Relaxed structures from a DFT study of a Si vacancy near the interface of SiO2 on the polar faces of 4H-SiC

They can include metastable forms and reference structures, such as a clean host or a free molecule. Learned potentials proposed many of the starting structures, and made any amorphous part.

A periodic cell (C182H16O126Si239, charge +2), relaxed in HSE06:
563
Lattice="10.6704 11.089 0 -11.524 11.089 0 -0.8096 0.6209 25.9901" pbc="T T T"
C 4.047 4.614 0.515
C 3.626 15.715 0.518
C 3.167 7.612 0.641
C 0.965 5.286 0.74
C 6.146 6.843 0.722
C -4.951 6.854 0.723
C -2.828 9.019 0.714
C 8.263 9.01 0.736
C -3.564 12.121 0.741
C -6.6 12.706 0.664
C 4.509 12.712 0.664
C 0.537 16.373 0.743
C 2.723 18.708 0.66
C 1.872 2.356 0.797
C -1.089 3.03 0.832
C -1.917 6.055 0.821
C 0.183 8.278 0.818
C -5.8 9.806 0.797
C 5.317 9.808 0.819
C -8.791 10.547 0.797
C 2.324 10.549 0.776
C -0.671 11.188 0.778
C 10.411 11.169 0.826
C 7.536 12.12 0.769
C 1.462 13.455 0.77
C -1.512 14.122 0.799
C -4.502 14.959 0.785
C 6.602 14.968 0.798
C -2.347 17.135 0.819
C -0.256 19.359 0.849
Si 2.746 5.839 1.179
Si -7.907 13.967 1.245
Si 3.2 13.976 1.241
Si 2.318 16.93 1.183
Si -6.231 8.077 1.347
Si 4.872 8.073 1.342
Si -4.068 10.313 1.279
Si 7.044 10.317 1.312
Si -5.802 16.195 1.295
Si 5.302 16.209 1.304
Si 0.601 3.568 1.408
Si -2.365 4.309 1.409
Si -0.23 6.575 1.448
Si -3.25 7.312 1.359
Si 1.895 8.808 1.353
Si -1.118 9.487 1.384
Si -7.069 11.03 1.378
Si 4.037 11.035 1.377
Si -10.077 11.727 1.423
Si 1.034 11.736 1.389
Si -4.936 13.244 1.357
Si 6.166 13.255 1.368
Si 0.178 14.646 1.388
Si -2.794 15.38 1.386
Si -3.68 18.385 1.352
Si 1.452 19.903 1.38
Si -1.561 20.551 1.415
Si -1.893 12.435 1.504
Si 9.201 12.435 1.54
Si -0.666 17.651 1.453
C 2.749 5.834 3.134
C 2.311 16.924 3.137
C -3.229 7.311 3.244
C -6.238 8.068 3.233
C 4.881 8.062 3.228
C 1.909 8.796 3.242
C -4.07 10.3 3.199
C 7.064 10.303 3.25
C -4.939 13.221 3.244
C -7.918 13.968 3.176
C 3.193 13.978 3.171
C -5.812 16.176 3.197
C 5.293 16.193 3.207
C 0.616 3.604 3.284
C -2.365 4.346 3.282
C -0.224 6.565 3.301
C -1.099 9.51 3.267
C -7.075 11.023 3.258
C 4.047 11.028 3.258
C -10.078 11.732 3.311
C 1.048 11.743 3.27
C -1.923 12.458 3.339
C 6.169 13.231 3.255
C 0.192 14.674 3.267
C -2.797 15.417 3.26
C -0.66 17.625 3.323
C -3.667 18.371 3.254
C 1.442 19.898 3.289
C -1.546 20.543 3.333
C 9.178 12.451 3.383
Si 2.339 4.121 3.83
Si 4.444 6.33 3.823
Si -4.517 8.564 3.841
Si 6.589 8.562 3.834
Si -6.226 14.452 3.844
Si 4.88 14.469 3.85
Si 1.911 15.201 3.822
Si -4.106 16.636 3.838
Si 4.012 17.424 3.827
Si 0.21 1.903 3.942
Si -0.656 4.843 3.902
Si -3.667 5.588 3.861
Si 1.496 7.066 3.856
Si -1.521 7.797 3.893
Si -7.51 9.303 3.881
Si 3.609 9.301 3.869
Si 0.619 10.014 3.884
Si -2.376 10.734 3.902
Si -5.361 11.501 3.867
Si 5.756 11.511 3.878
Si -8.35 12.252 3.868
Si 2.763 12.258 3.862
Si -0.216 12.961 3.922
Si -3.234 13.693 3.888
Si 7.869 13.712 3.902
Si -1.088 15.884 3.879
Si 1.062 18.15 3.854
Si -1.974 18.815 3.903
Si 0.13 21.106 3.942
Si 8.772 10.72 3.965
C 2.348 4.13 5.74
C 4.464 6.342 5.727
C -4.533 8.562 5.739
C 6.642 8.563 5.727
C -6.219 14.453 5.744
C 4.888 14.464 5.749
C 1.91 15.211 5.733
C -4.082 16.645 5.726
C 4.005 17.434 5.73
C 1.02 18.177 5.744
C 0.207 1.924 5.814
C -0.657 4.856 5.779
C -3.664 5.59 5.751
C 1.497 7.074 5.751
C -1.521 7.806 5.774
C -7.555 9.311 5.772
C 3.628 9.301 5.761
C 0.627 10.023 5.777
C -2.379 10.742 5.781
C -5.369 11.492 5.758
C 5.802 11.488 5.766
C -8.36 12.245 5.77
C 2.776 12.254 5.763
C -0.224 12.971 5.795
C -3.235 13.696 5.767
C 7.876 13.703 5.781
C -1.101 15.902 5.755
C 8.93 10.639 5.905
C -0.043 21.108 5.9
Si -0.626 17.58 6.35
Si -3.69 18.354 6.32
Si -1.485 1.439 6.422
Si 0.646 3.659 6.393
Si -2.369 4.366 6.381
Si 2.766 5.85 6.386
Si -0.218 6.587 6.375
Si -3.244 7.327 6.365
Si -6.242 8.07 6.377
Si 4.895 8.061 6.372
Si 1.916 8.796 6.393
Si -1.086 9.527 6.402
Si -4.089 10.269 6.4
Si 7.079 10.262 6.432
Si -7.07 11.02 6.402
Si 4.064 11.019 6.396
Si 1.067 11.747 6.406
Si -10.055 11.809 6.442
Si -1.946 12.466 6.386
Si -4.946 13.209 6.38
Si 6.163 13.225 6.389
Si -7.919 13.981 6.396
Si 3.19 13.976 6.39
Si 0.221 14.691 6.381
Si -2.809 15.408 6.372
Si -5.81 16.183 6.359
Si 5.294 16.199 6.365
Si 2.326 16.925 6.387
Si 1.416 19.899 6.427
C -1.405 21.066 6.575
C -1.494 20.695 8.034
C -0.209 6.592 8.247
C -3.239 7.34 8.237
C 0.215 14.724 8.249
C -2.792 15.445 8.238
C -5.787 16.208 8.233
C 5.294 16.21 8.242
C -0.666 17.705 8.193
C -3.615 18.441 8.174
C -1.519 1.42 8.269
C 0.65 3.645 8.264
C -2.368 4.37 8.252
C 2.767 5.852 8.279
C -6.217 8.071 8.264
C 4.902 8.073 8.255
C -9.182 8.811 8.284
C 1.916 8.804 8.278
C -1.083 9.539 8.282
C -4.084 10.283 8.287
C 7.015 10.298 8.29
C -7.061 11.029 8.29
C 4.043 11.028 8.286
C -10.034 11.785 8.304
C 1.056 11.764 8.291
C -1.946 12.479 8.253
C -4.942 13.216 8.257
C 6.155 13.226 8.263
C -7.903 13.985 8.287
C 3.186 13.981 8.283
C 2.325 16.941 8.272
Si -1.934 6.13 8.828
Si -1.483 14.19 8.847
Si -4.532 14.944 8.833
Si 6.563 14.96 8.84
Si -2.362 17.198 8.805
Si -0.224 19.431 8.829
Si -3.21 20.173 8.83
Si -1.053 3.14 8.863
Si 1.058 5.365 8.918
Si -4.934 6.84 8.89
Si -7.903 7.57 8.92
Si 3.195 7.574 8.917
Si 0.203 8.309 8.904
Si -2.799 9.052 8.906
Si -5.786 9.789 8.927
Si 5.308 9.793 8.925
Si -8.753 10.539 8.925
Si 2.337 10.53 8.917
Si -11.744 11.338 8.906
Si -0.661 11.268 8.909
Si -3.647 12.007 8.919
Si 7.444 12.03 8.926
Si -6.637 12.748 8.947
Si 4.456 12.749 8.946
Si -9.602 13.522 8.941
Si 1.486 13.494 8.926
Si -7.484 15.71 8.921
Si 3.606 15.702 8.919
Si 0.628 16.44 8.895
Si -5.352 17.93 8.866
C -2.36 17.213 10.64
C -1.039 3.108 10.712
C -1.932 6.132 10.671
C -1.469 14.186 10.699
C -4.539 14.941 10.675
C 6.557 14.948 10.684
C -0.248 19.41 10.723
C -3.202 20.15 10.729
C 1.057 5.355 10.82
C -4.933 6.84 10.78
C -7.906 7.577 10.812
C 3.202 7.578 10.815
C 0.2 8.304 10.789
C -2.799 9.053 10.795
C -5.787 9.792 10.824
C 5.317 9.793 10.816
C -8.766 10.537 10.798
C 2.334 10.534 10.8
C -11.763 11.281 10.775
C -0.665 11.281 10.795
C -3.643 12.018 10.822
C 7.454 12.027 10.819
C -9.611 13.515 10.832
C 1.482 13.509 10.824
C -7.479 15.71 10.819
C 3.609 15.707 10.817
C 0.619 16.447 10.793
C -5.342 17.932 10.755
C -6.641 12.748 10.867
C 4.455 12.749 10.866
Si -2.365 4.369 11.095
Si -2.79 15.446 11.079
Si -5.327 5.104 11.388
Si -0.255 6.573 11.4
Si -3.215 7.308 11.389
Si -9.205 8.811 11.396
Si 1.902 8.809 11.418
Si -1.081 9.55 11.396
Si -4.074 10.287 11.442
Si 7.03 10.29 11.417
Si -10.043 11.778 11.403
Si 1.048 11.773 11.406
Si 0.175 14.719 11.449
Si -5.744 16.192 11.379
Si 2.336 16.942 11.446
Si -0.688 17.667 11.364
Si -3.629 18.402 11.354
Si -1.507 20.643 11.374
Si -1.512 1.442 11.453
Si 0.607 3.638 11.466
Si 2.77 5.855 11.455
Si -6.195 8.069 11.465
Si 4.909 8.07 11.456
Si -7.069 11.007 11.484
Si 4.026 11.007 11.482
Si -1.934 12.519 11.455
Si -4.914 13.26 11.451
Si 6.178 13.267 11.454
Si -7.915 14.003 11.506
Si 3.174 14 11.502
C -2.357 4.348 12.814
C -2.782 15.438 12.798
C -3.616 18.374 13.243
C -1.505 20.657 13.233
C -5.28 5.089 13.261
C -0.284 6.54 13.295
C -3.196 7.276 13.278
C -9.226 8.803 13.266
C 1.882 8.805 13.287
C -1.079 9.566 13.26
C -4.077 10.289 13.325
C 7.029 10.285 13.301
C -10.049 11.777 13.251
C 1.052 11.776 13.258
C -5.7 16.184 13.252
C 2.354 16.956 13.344
C -0.71 17.636 13.258
C -1.511 1.46 13.416
C 0.565 3.636 13.407
C 2.788 5.869 13.353
C -6.179 8.063 13.398
C 4.926 8.063 13.389
C -7.078 10.988 13.398
C 4.024 10.987 13.399
C -1.939 12.551 13.424
C -4.899 13.278 13.376
C 6.197 13.275 13.376
C 0.138 14.727 13.394
C -7.938 14.022 13.459
C 3.156 14.019 13.457
Si -0.903 4.803 13.845
Si -3.46 5.445 13.79
Si -1.501 7.823 13.844
Si -1.327 15.896 13.823
Si -3.881 16.54 13.77
Si -1.925 18.914 13.817
Si -2.741 2.89 13.871
Si -6.543 6.305 13.915
Si 4.56 6.308 13.916
Si 1.423 7.082 13.893
Si 6.671 8.534 13.937
Si -10.479 10.055 13.867
Si 0.62 10.055 13.88
Si -2.367 10.783 13.929
Si 8.732 10.781 13.912
Si -3.164 13.984 13.865
Si 0.991 18.169 13.875
Si 0.226 1.883 13.988
Si 2.248 4.208 14.043
Si -4.433 8.535 13.958
Si -7.546 9.22 14.023
Si 3.559 9.221 14.031
Si -5.353 11.528 13.966
Si 5.748 11.525 13.958
Si -8.362 12.246 13.957
Si 2.736 12.243 13.96
Si -0.199 12.971 13.988
Si -6.169 14.517 13.955
Si 4.922 14.513 13.958
Si 1.818 15.295 14.036
C -2.377 4.412 15.13
C -2.798 15.521 15.114
H 1.265 7.153 15.34
H 0.818 18.238 15.321
O -1.978 19.037 15.443
O -6.309 6.167 15.539
O 4.803 6.172 15.539
O -1.559 7.951 15.47
O -10.434 10.22 15.507
O 0.671 10.224 15.52
O 8.742 10.51 15.536
O 0.423 1.661 15.641
O -4.105 8.568 15.584
O 7.002 8.56 15.562
O -7.791 8.938 15.632
O 3.331 8.938 15.642
O -2.362 10.518 15.555
O -5.466 11.546 15.577
O 5.655 11.536 15.572
O -8.58 12.12 15.581
O 2.526 12.121 15.586
O 0.005 12.757 15.643
O -6.001 14.735 15.579
O 5.087 14.728 15.584
O 1.555 15.584 15.645
O 1.985 4.496 15.652
Si -2.61 9.009 16.125
Si -3.029 20.09 16.107
H -2.395 4.45 16.215
Si -10.003 11.634 16.211
Si 1.101 11.64 16.217
H -2.814 15.567 16.198
Si -6.337 16.014 16.514
Si 4.752 16.011 16.514
H -0.703 1.782 17.1
Si 2.396 5.142 17.092
O 2.441 6.756 17.078
Si -8.033 8.25 17.101
Si 3.073 8.252 17.109
Si -5.31 11.844 17.145
Si 5.794 11.839 17.142
H -1.129 12.868 17.093
Si 1.963 16.23 17.086
O 2.003 17.844 17.068
O -4.078 12.867 17.322
O 7.022 12.865 17.33
O -7.648 15.665 17.387
O 3.442 15.665 17.387
O -4.836 5.289 17.646
O -5.257 16.374 17.649
O -2.346 8.946 17.689
O 4.457 12.546 17.735
O -6.643 12.554 17.741
O -2.768 20.024 17.67
O -6.575 8.197 17.778
O 4.526 8.196 17.795
O 6.067 10.404 17.85
O -9.885 11.492 17.808
O 1.216 11.497 17.815
O -5.036 10.407 17.85
O -1.513 12.634 17.946
O -1.085 1.55 17.954
O -9.03 9.1 18.049
O 2.07 9.104 18.05
O 1.506 4.595 18.324
O 1.075 15.683 18.32
Si -2.922 13.246 18.385
Si 8.175 13.252 18.392
O -2.389 3.785 18.507
O -2.813 14.868 18.504
Si -5.528 9.072 18.628
Si 5.576 9.074 18.636
O -2.152 6.483 18.716
O -2.579 17.566 18.697
Si -2.715 7.989 18.934
Si -9.625 10.322 18.93
Si 1.473 10.322 18.934
Si -3.135 19.073 18.921
O -4.327 8.072 19.028
O -4.744 19.163 19.028
Si -6.978 13.311 19.139
Si 4.12 13.308 19.131
Si -5.23 5.042 19.241
Si -5.651 16.131 19.245
O -8.539 13.699 19.27
O 2.56 13.7 19.265
O -6.05 14.579 19.405
O 5.051 14.576 19.394
Si -2.412 5.075 19.488
Si -2.834 16.162 19.478
Si 1.88 3.714 19.647
Si 1.454 14.803 19.643
H -6.283 5.935 19.713
O 0.069 10.021 19.663
H -6.701 17.03 19.716
O -0.359 21.112 19.657
O -3.354 12.548 19.78
O 7.748 12.561 19.792
O -6.238 9.56 19.979
O 4.874 9.566 19.989
O -3.89 5.232 20.128
O -8.587 10.662 20.146
O 2.514 10.658 20.149
O -4.307 16.32 20.126
O 0.524 3.013 20.185
O 0.1 14.099 20.183
O -2.474 19.681 20.247
O -2.061 8.603 20.261
O -6.569 12.258 20.284
O 4.529 12.26 20.281
O -1.742 15.942 20.641
O -1.33 4.842 20.657
Si -7.041 10.768 20.659
Si 4.06 10.772 20.663
Si -1.012 9.69 20.817
Si -1.436 20.774 20.811
O 2.432 4.657 20.874
O 2.005 15.748 20.871
Si -0.517 3.593 21.294
O -1.851 10.979 21.319
O 9.241 10.968 21.314
Si -2.852 12.254 21.28
Si 8.251 12.25 21.287
Si -0.944 14.687 21.284
O -1.985 13.551 21.735
O -1.544 2.447 21.757
O 1.054 6.695 21.769
O 0.633 17.788 21.774
O -0.253 9.005 22.076
O -0.675 20.096 22.073
Si 1.652 5.242 22.172
O -6.58 10.677 22.213
O 4.516 10.688 22.218
O -4.176 12.028 22.211
O 6.931 12.019 22.222
Si 1.227 16.33 22.172
O 0.412 4.214 22.489
O -0.017 15.306 22.484
Si 0.189 7.628 22.766
Si -0.234 18.721 22.766
Si -5.475 11.52 23.06
Si 5.627 11.521 23.066
O -1.122 6.775 23.232
O -1.55 17.872 23.23
O 2.531 5.49 23.512
O 2.103 16.574 23.514
O -6.312 12.635 23.854
O 4.81 12.65 23.859
O 1.139 7.916 24.056
O -2.697 15.543 24.136
O 0.704 19.01 24.065
O -2.268 4.442 24.156
O -7.415 14.772 24.247
O -6.025 5.986 24.337
O -7.18 8.17 24.309
O -4.43 8.235 24.314
O 3.932 8.17 24.293
O -4.932 10.642 24.294
O 6.159 10.635 24.303
O -1.768 13.106 24.337
O 3.694 14.781 24.253
O -6.453 17.064 24.339
O -4.85 19.318 24.326
O -1.33 2.013 24.382
O -8.716 10.113 24.377
O 2.391 10.108 24.36
O -2.384 10.362 24.364
O -11.11 11.218 24.39
O 0.004 11.237 24.359
O -8.917 12.664 24.405
O 2.206 12.662 24.39
O -2.819 21.447 24.39
Si -1.505 5.862 24.498
Si -1.931 16.956 24.491
Si -7.855 16.247 24.613
Si 3.247 16.256 24.614
Si -5.789 7.507 24.844
Si 5.309 7.497 24.84
Si -8.674 8.556 24.792
Si 2.435 8.552 24.776
Si -3.787 9.665 24.846
Si -7.455 13.275 24.764
Si 3.659 13.283 24.765
Si 7.301 9.662 24.86
Si -9.608 11.311 24.94
Si 1.505 11.313 24.921
Si -1.463 11.615 24.903
Si 9.623 11.605 24.938
Si -2.299 3.105 25.094
Si -2.729 14.195 25.062
O -0.101 5.642 25.324
O -0.53 16.746 25.324
O -2.539 6.753 25.382
O -4.08 13.22 25.358
O 7.028 13.205 25.387
O -2.959 17.85 25.384
H 0.973 2.97 25.693
H -0.644 8.852 25.714
H -6.641 10.439 25.695
H 4.503 10.45 25.716
H 0.573 14.082 25.666
H -5.285 15.563 25.681
H 5.822 15.577 25.694
H -1.085 19.941 25.744
